Relaxed crystal structures

CuHg2GaTe4 (I-42m), relaxed in r2SCAN:
{"group": "I-42m", "cell": {"a": 6.251, "c": 12.758}, "sites": [["Cu", "2a", 0, 0, 0], ["Hg", "4d", 0, 0.5, 0.25], ["Ga", "2b", 0, 0, 0.5], ["Te", "8i", 0.2451, 0.2451, 0.1118]]}

CuHg2GaTe4 (I-4), relaxed in r2SCAN:
{"group": "I-4", "cell": {"a": 6.323, "c": 12.436}, "sites": [["Cu", "2a", 0, 0, 0], ["Hg", "2b", 0, 0, 0.5], ["Hg", "2c", 0, 0.5, 0.25], ["Ga", "2d", 0, 0.5, 0.75], ["Te", "8g", 0.2179, 0.2455, 0.8784]]}

CuCd2AlTe4 (I-42m), relaxed in r2SCAN:
{"group": "I-42m", "cell": {"a": 6.261, "c": 12.678}, "sites": [["Cu", "2a", 0, 0, 0], ["Cd", "4d", 0, 0.5, 0.25], ["Al", "2b", 0, 0, 0.5], ["Te", "8i", 0.2474, 0.2474, 0.1121]]}

CuHg2AlTe4 (I-42m), relaxed in r2SCAN:
{"group": "I-42m", "cell": {"a": 6.272, "c": 12.661}, "sites": [["Cu", "2a", 0, 0, 0], ["Hg", "4d", 0, 0.5, 0.25], ["Al", "2b", 0, 0, 0.5], ["Te", "8i", 0.2464, 0.2464, 0.1111]]}
